Relaxed crystal structures

Zr6PdBi2 (P-62m), relaxed in r2SCAN:
{"group": "P-62m", "cell": {"a": 7.954, "c": 3.737}, "sites": [["Zr", "3f", 0.4007, 0, 0], ["Zr", "3g", 0.7537, 0, 0.5], ["Pd", "1a", 0, 0, 0], ["Bi", "2d", "1/3", "2/3", 0.5]]}

Zr6NiBi2 (P-62m), relaxed in r2SCAN:
{"group": "P-62m", "cell": {"a": 7.87, "c": 3.719}, "sites": [["Zr", "3f", 0.3958, 0, 0], ["Zr", "3g", 0.7646, 0, 0.5], ["Ni", "1a", 0, 0, 0], ["Bi", "2d", "1/3", "2/3", 0.5]]}

Zr6CuBi2 (P-62m), relaxed in r2SCAN:
{"group": "P-62m", "cell": {"a": 7.821, "c": 3.814}, "sites": [["Zr", "3f", 0.3964, 0, 0], ["Zr", "3g", 0.7632, 0, 0.5], ["Cu", "1a", 0, 0, 0], ["Bi", "2d", "1/3", "2/3", 0.5]]}

Zr6PdSb2 (P-62m), relaxed in r2SCAN:
{"group": "P-62m", "cell": {"a": 7.852, "c": 3.705}, "sites": [["Zr", "3f", 0.4065, 0, 0], ["Zr", "3g", 0.7498, 0, 0.5], ["Pd", "1a", 0, 0, 0], ["Sb", "2d", "1/3", "2/3", 0.5]]}

Zr6PtBi2 (P-62m), relaxed in r2SCAN:
{"group": "P-62m", "cell": {"a": 7.951, "c": 3.745}, "sites": [["Zr", "3f", 0.4003, 0, 0], ["Zr", "3g", 0.7537, 0, 0.5], ["Pt", "1a", 0, 0, 0], ["Bi", "2d", "1/3", "2/3", 0.5]]}

Zr6PdPb2 (P-62m), relaxed in PBEsol:
{"group": "P-62m", "cell": {"a": 7.995, "c": 3.565}, "sites": [["Zr", "3f", 0.3968, 0, 0], ["Zr", "3g", 0.7476, 0, 0.5], ["Pd", "1a", 0, 0, 0], ["Pb", "2d", "1/3", "2/3", 0.5]]}

ZrRuSi (P-62m), relaxed in PBEsol:
{"group": "P-62m", "cell": {"a": 6.64, "c": 3.672}, "sites": [["Zr", "3f", 0.4147, 0, 0], ["Ru", "3g", 0.7559, 0, 0.5], ["Si", "1a", 0, 0, 0], ["Si", "2d", "1/3", "2/3", 0.5]]}

Zr3Ti3PtBi2 (P-62m), relaxed in PBEsol:
{"group": "P-62m", "cell": {"a": 7.539, "c": 3.697}, "sites": [["Zr", "3f", 0.3921, 0, 0], ["Ti", "3g", 0.7608, 0, 0.5], ["Pt", "1a", 0, 0, 0], ["Bi", "2d", "1/3", "2/3", 0.5]]}

Th3Zr3PdSb2 (P-62m), relaxed in r2SCAN:
{"group": "P-62m", "cell": {"a": 8.476, "c": 3.783}, "sites": [["Zr", "3f", 0.4231, 0, 0], ["Th", "3g", 0.7426, 0, 0.5], ["Pd", "1a", 0, 0, 0], ["Sb", "2d", "1/3", "2/3", 0.5]]}

Zr6CoAl2 (P-62m), relaxed in PBEsol:
{"group": "P-62m", "cell": {"a": 7.849, "c": 3.292}, "sites": [["Zr", "3f", 0.4005, 0, 0], ["Zr", "3g", 0.7501, 0, 0.5], ["Co", "1a", 0, 0, 0], ["Al", "2d", "1/3", "2/3", 0.5]]}

Zr6RhBi2 (P-62m), relaxed in r2SCAN:
{"group": "P-62m", "cell": {"a": 7.984, "c": 3.677}, "sites": [["Zr", "3f", 0.4002, 0, 0], ["Zr", "3g", 0.7555, 0, 0.5], ["Rh", "1a", 0, 0, 0], ["Bi", "2d", "1/3", "2/3", 0.5]]}

Zr6AgBi2 (P-62m), relaxed in PBEsol:
{"group": "P-62m", "cell": {"a": 7.854, "c": 3.776}, "sites": [["Zr", "3f", 0.4005, 0, 0], ["Zr", "3g", 0.749, 0, 0.5], ["Ag", "1a", 0, 0, 0], ["Bi", "2d", "1/3", "2/3", 0.5]]}

Hf3Zr3PdBi2 (P-62m), relaxed in r2SCAN:
{"group": "P-62m", "cell": {"a": 7.895, "c": 3.723}, "sites": [["Zr", "3f", 0.4003, 0, 0], ["Hf", "3g", 0.7558, 0, 0.5], ["Pd", "1a", 0, 0, 0], ["Bi", "2d", "1/3", "2/3", 0.5]]}
